Relaxed surfaces of HgSmW2O8 (P-1)

Miller indices refer to the conventional cell with roughly a = 5.2 Å, b = 5.6 Å, c = 13.2 Å, alpha = 78.5°, beta = 82.0°, gamma = 90.1°. A slab's termination, or an adsorbate's site, needn't be the most stable one. Unless it was free, the lattice is the bulk crystal's, which may come from another functional.

A (01-1) slab (6 Hg, 48 O, 6 Sm and 12 W atoms), relaxed in r2SCAN+rVV10 with the first 42 atoms held:
72
Lattice="5.156 0 0 -1.8268 15.2468 0 0 0 32.4824" pbc="T T F"
W 2.41 14.941 12.09
O 2.425 7.105 12.452
O 3.572 13.117 12.571
O 3.778 9.85 12.676
Sm 2.024 11.412 12.745
O 0.67 0.181 12.901
O 1.221 9.264 13.639
O 0.045 6.614 13.824
W -0.2 13.853 13.804
O 1.441 14.756 13.937
W 1.686 7.517 13.957
O 0.265 12.106 14.122
O 2.642 5.942 14.86
Sm -0.539 9.958 15.016
O 2.864 11.519 15.085
O 3.069 8.253 15.19
O -0.939 14.265 15.309
W 4.231 6.428 15.671
O 0.477 7.812 15.837
O -0.189 4.852 15.888
Hg 4.071 0.29 16.131
Hg 4.392 2.791 16.351
O 1.003 10.517 16.645
O 1.669 13.477 16.594
W 2.405 11.9 16.811
O 2.419 4.064 17.173
O 3.566 10.075 17.292
O 3.772 6.809 17.397
Sm 2.019 8.37 17.466
O -1.162 12.386 17.623
O 1.215 6.223 18.361
O 0.039 3.573 18.545
W -0.206 10.812 18.526
W 1.68 4.475 18.678
O 1.435 11.714 18.659
O 0.259 9.064 18.843
O 2.637 2.901 19.581
Sm -0.545 6.917 19.737
O 2.858 8.478 19.807
O 3.064 5.212 19.911
O -0.945 11.223 20.031
W 4.226 3.387 20.393
O 2.396 10.179 7.741
O 0.999 12.218 8.871
O 0.025 9.562 9.19
W 1.618 10.545 9.205
O 2.605 8.977 10.22
Sm -0.559 12.901 10.325
O 3.036 11.316 10.424
O 3.008 14.646 10.437
W -0.939 9.426 10.924
O -0.21 7.834 11.223
O 0.419 10.892 11.183
Hg 4.359 5.857 11.655
Hg 3.903 3.356 11.762
O 3.481 1.308 11.867
O 0.992 13.609 11.881
O -0.174 1.773 20.616
O 0.488 4.719 20.601
Hg 2.732 14.972 20.72
Hg 2.277 12.471 20.828
O 1.061 7.436 21.299
O 1.69 10.494 21.26
W 2.419 8.903 21.559
O 3.628 3.683 22.045
O 3.6 7.012 22.058
Sm 2.039 5.428 22.158
O 4.031 9.351 22.263
W -0.139 7.783 23.277
O 1.455 8.766 23.292
O 0.481 6.11 23.611
O -0.916 8.149 24.741

A (011) slab (4 Hg, 32 O, 4 Sm and 8 W atoms), relaxed in r2SCAN+rVV10 with the first 18 atoms held:
48
Lattice="5.156 0 0 -1.8381 13.1588 0 0 0 26.6286" pbc="T T F"
O 2.304 1.309 11.268
Hg -1.091 8.17 11.4
O 0.882 6.694 11.74
O 2.631 12.464 11.929
Sm 3.846 2.867 12.002
W 0.902 0.226 12.145
O 2.086 4.338 12.463
O 0.443 1.73 13.074
O 3.49 7.068 13.201
O -0.2 12.442 13.428
O -0.471 4.621 13.555
O 3.042 2.013 14.166
W 4.226 6.125 14.483
Sm 1.282 3.484 14.627
O 0.659 7.046 14.699
O 2.408 12.816 14.888
Hg -0.776 11.34 15.229
O 2.824 5.043 15.36
O 3.449 5.821 7.719
O -0.305 3.496 8.023
O 2.781 0.73 8.67
W 4.235 4.936 8.939
Sm 1.221 2.368 9.186
O 2.465 11.762 9.228
O 0.674 5.843 9.262
O 2.826 3.796 9.815
W 1.585 13.041 10.087
Hg 3.681 10.307 10.185
O 4.844 1.187 10.425
O 3.281 6.067 10.478
O 0.27 3.914 10.689
O 0.035 12.183 10.713
W 1.63 5.343 10.974
W 3.498 1.008 15.655
O -0.298 2.437 15.939
O 3.254 7.327 15.915
O 1.847 0.284 16.151
O 0.284 5.164 16.203
Hg -0.391 9.203 16.444
W 1.705 6.469 16.542
O 2.301 2.555 16.813
O 4.454 0.508 17.366
Sm 3.907 3.984 17.443
O 0.825 7.748 17.4
W 0.893 1.415 17.69
O 2.347 5.621 17.958
O 0.277 2.855 18.606
O 1.678 0.53 18.91

A (11-1) slab (8 Hg, 64 O, 8 Sm and 16 W atoms), relaxed in r2SCAN+rVV10:
96
Lattice="7.6279 0 0 -2.7849 14.5722 0 0 0 28.6867" pbc="T T F"
O 0.435 10.715 7.468
O 0.297 1.377 8.189
O -1.343 12.543 8.441
O 3.661 12.555 8.377
O 5.94 3.381 8.567
O 4.503 10.016 8.803
O 3.283 4.063 8.899
W 0.468 11.389 9.036
O 0.674 4.375 9.111
O 1.104 13.16 9.142
O 4.018 1.429 9.221
Hg 2.869 8.54 9.241
W 4.858 11.655 9.35
Sm 2.07 0.003 9.392
W 0.109 2.722 9.369
Hg 2.019 6.117 9.354
Sm 3.003 14.459 9.37
W 4.518 3.166 9.691
O 1.716 10.424 9.843
O -0.967 10.93 10.183
O -2.596 13.748 10.415
O 1.417 2.063 10.452
O 6.4 2.068 10.53
O 5.018 4.758 10.856
O 4.086 11.649 11.072
O 4.024 2.716 11.589
O 2.651 14.234 11.592
O 0.05 14.28 11.686
O 2.368 5.245 11.767
O -0.271 5.931 12.312
O 0.97 11.783 12.282
W 4.542 13.164 12.274
Hg -0.557 10.178 12.38
W 4.245 4.7 12.542
O 0.257 0.295 12.727
Sm 2.202 1.761 12.691
O 0.412 3.316 12.683
Sm 6.094 1.773 12.779
W 1.261 13.431 12.78
Hg 5.982 7.965 12.942
W 1.005 5.017 13.03
O 4.499 6.359 13.045
O -1.827 12.247 13.022
O 3.128 12.918 13.506
O 5.482 3.871 13.602
O 4.247 0.836 13.738
O 2.861 3.921 13.705
O 1.514 6.602 14.219
O 0.49 13.388 14.468
O 0.542 4.582 14.949
O 1.928 1.496 14.982
O 6.935 1.546 15.085
O -1.123 7.072 15.181
O -2.495 13.631 15.642
W 3.784 0.4 15.656
O 3.831 7.743 15.665
Hg 3.65 12.024 15.745
Sm 6.323 3.645 15.908
W 0.743 6.559 15.907
O 4.377 2.102 16.003
Sm 2.587 3.656 15.996
O 4.532 5.123 15.96
W 0.544 0.718 16.145
Hg 2.561 9.812 16.307
W 5.09 6.826 16.412
O 1.034 8.207 16.405
O 2.275 14.059 16.375
O 2.421 0.172 16.92
O 1.954 5.71 17.001
O 0.765 2.701 17.098
O -0.647 5.755 17.095
O 5.546 8.341 17.614
O 7.399 0.66 17.831
O 6.017 3.35 18.157
O 3.372 3.355 18.235
O 4.6 6.242 18.271
O 2.971 9.06 18.504
O 0.289 9.566 18.844
W 0.271 2.252 18.996
W 4.68 2.696 19.318
Sm 2.719 5.414 19.295
Sm -0.998 5.53 19.317
W 4.774 8.335 19.337
Hg -0.015 13.873 19.333
Hg -0.865 11.45 19.446
O 0.771 3.988 19.466
O 0.9 6.83 19.545
O 4.115 1.043 19.576
W 1.536 8.601 19.651
O 1.506 1.355 19.788
O 5.129 9.974 19.884
O 6.477 2.037 20.12
O 3.347 7.447 20.245
O 5.972 7.435 20.31
O 4.492 4.041 20.497
O 1.57 9.275 21.219

A (010) slab (4 Hg, 32 O, 4 Sm and 8 W atoms), relaxed in r2SCAN+rVV10 with the first 18 atoms held:
48
Lattice="5.156 0 0 -1.8324 13.0869 0 0 0 26.8515" pbc="T T F"
W -0.925 9.197 11.284
O 0.243 0.096 11.481
O -0.189 7.804 12.056
O 3.268 2.118 12.164
Sm 2.019 11.656 12.258
W 1.627 1.228 12.365
O -1.384 10.175 12.757
Hg -0.764 6.05 13.231
O 0.259 12.799 13.292
O 2.419 7.533 13.538
O 0.887 2.155 13.621
Hg 4.071 3.638 13.928
O 1.215 9.975 13.867
O 2.858 12.6 14.402
W 1.68 8.46 14.794
Sm -0.545 11.119 14.901
O 0.039 7.57 14.995
O 3.495 1.883 15.103
O 2.517 8.928 7.882
O 0.936 11.083 8.231
Hg 3.645 7.204 8.502
O 4.866 0.747 8.911
Hg 3.616 4.791 9.132
W 1.609 9.74 9.19
O 0.097 8.658 9.413
O 3.283 2.827 9.499
Sm -0.578 12.298 9.466
O 2.974 10.827 10.055
W 4.249 1.592 10.388
O 2.86 0.231 10.647
O 2.687 8.484 10.566
O 0.454 10.54 10.843
O 0.614 2.431 10.937
O 3.026 9.636 15.61
W 4.244 0.519 15.957
O 2.619 7.306 16.131
O 1.035 12.162 16.164
O 0.712 1.203 16.383
O 0.464 9.384 16.47
W -0.96 8.028 16.857
O -1.584 12.04 17.037
O 3.301 0.992 17.594
O -0.176 6.722 17.608
Sm 2.004 10.532 17.692
W 1.676 0.076 17.917
O 3.553 8.96 18.246
O 0.457 11.736 18.822
O 0.885 0.952 19.132
